Relaxed structures: F-43m ScPtSb(110) on F-43m GaP(110)

3 cells of ScPtSb(110) on 4 of GaP(110), with [1-1-2] along [1-10]; the film is strained by −1.0% and −1.0% in the plane and +0.9% along its normal. The learned potential PET-MAD placed the film on the substrate, for up to three pairs of terminations. DFT then relaxed up to 6 Å on each side of the interface, with the rest of the substrate held and the rest of the film rigid, and the same atoms of each slab alone.

The strained slab of F-43m ScPtSb(110) alone (30 Pt, 30 Sb and 30 Sc atoms), relaxed in r2SCAN+rVV10:
90
Lattice="7.6854 0 0 0 10.8689 0 0 0 34.56" pbc="T T F"
Sb 5.627 0.167 6.926
Sb 3.065 3.79 6.926
Sb 0.503 7.412 6.926
Sc 0.567 2.02 7.203
Sc 5.69 5.643 7.202
Sc 3.129 9.266 7.202
Pt 5.702 2.935 7.313
Pt 3.14 6.558 7.313
Pt 0.579 10.181 7.313
Sb 1.92 0.259 9.383
Sc 4.471 2.064 9.353
Pt 1.881 2.946 9.397
Sb 7.044 3.882 9.383
Sc 1.909 5.687 9.353
Pt 7.004 6.569 9.397
Sb 4.482 7.505 9.382
Sc 7.033 9.31 9.353
Pt 4.442 10.192 9.397
Sb 5.745 0.249 11.623
Sc 0.635 2.068 11.632
Pt 5.761 2.976 11.633
Sb 3.183 3.872 11.623
Sc 5.758 5.691 11.632
Pt 3.199 6.599 11.632
Sb 0.622 7.494 11.623
Sc 3.196 9.314 11.632
Pt 0.637 10.222 11.633
Sb 1.907 0.251 13.882
Sc 4.482 2.073 13.882
Pt 1.916 2.975 13.883
Sb 7.03 3.874 13.882
Sc 1.921 5.696 13.882
Pt 7.04 6.598 13.883
Sb 4.468 7.497 13.882
Sc 7.044 9.319 13.882
Pt 4.478 10.221 13.883
Sb 5.749 0.251 16.143
Sc 0.64 2.073 16.143
Pt 5.759 2.975 16.144
Sb 3.188 3.874 16.143
Sc 5.763 5.696 16.143
Pt 3.197 6.598 16.144
Sb 0.626 7.497 16.143
Sc 3.202 9.319 16.143
Pt 0.635 10.221 16.144
Sb 1.907 0.251 18.403
Sc 4.482 2.073 18.404
Pt 1.916 2.975 18.405
Sb 7.03 3.874 18.403
Sc 1.921 5.696 18.404
Pt 7.04 6.598 18.405
Sb 4.468 7.497 18.403
Sc 7.044 9.319 18.404
Pt 4.478 10.221 18.405
Sb 5.749 0.251 20.664
Sc 0.64 2.073 20.664
Pt 5.759 2.975 20.666
Sb 3.188 3.874 20.664
Sc 5.763 5.696 20.664
Pt 3.197 6.598 20.666
Sb 0.626 7.497 20.664
Sc 3.202 9.319 20.664
Pt 0.635 10.221 20.666
Sb 1.907 0.251 22.925
Sc 4.482 2.073 22.925
Pt 1.916 2.975 22.926
Sb 7.03 3.874 22.925
Sc 1.921 5.696 22.925
Pt 7.04 6.598 22.926
Sb 4.468 7.497 22.925
Sc 7.044 9.319 22.925
Pt 4.478 10.221 22.926
Sb 5.764 0.259 25.172
Sc 0.629 2.063 25.195
Pt 5.749 2.968 25.178
Sb 3.202 3.882 25.172
Sc 5.753 5.686 25.195
Pt 3.187 6.591 25.178
Sb 0.64 7.505 25.172
Sc 3.191 9.309 25.195
Pt 0.625 10.214 25.178
Pt 1.846 2.923 27.263
Pt 6.97 6.546 27.263
Pt 4.408 10.169 27.263
Sc 4.428 2.028 27.355
Sc 1.866 5.651 27.355
Sc 6.989 9.274 27.355
Sb 1.818 0.187 27.633
Sb 6.942 3.81 27.633
Sb 4.38 7.433 27.633
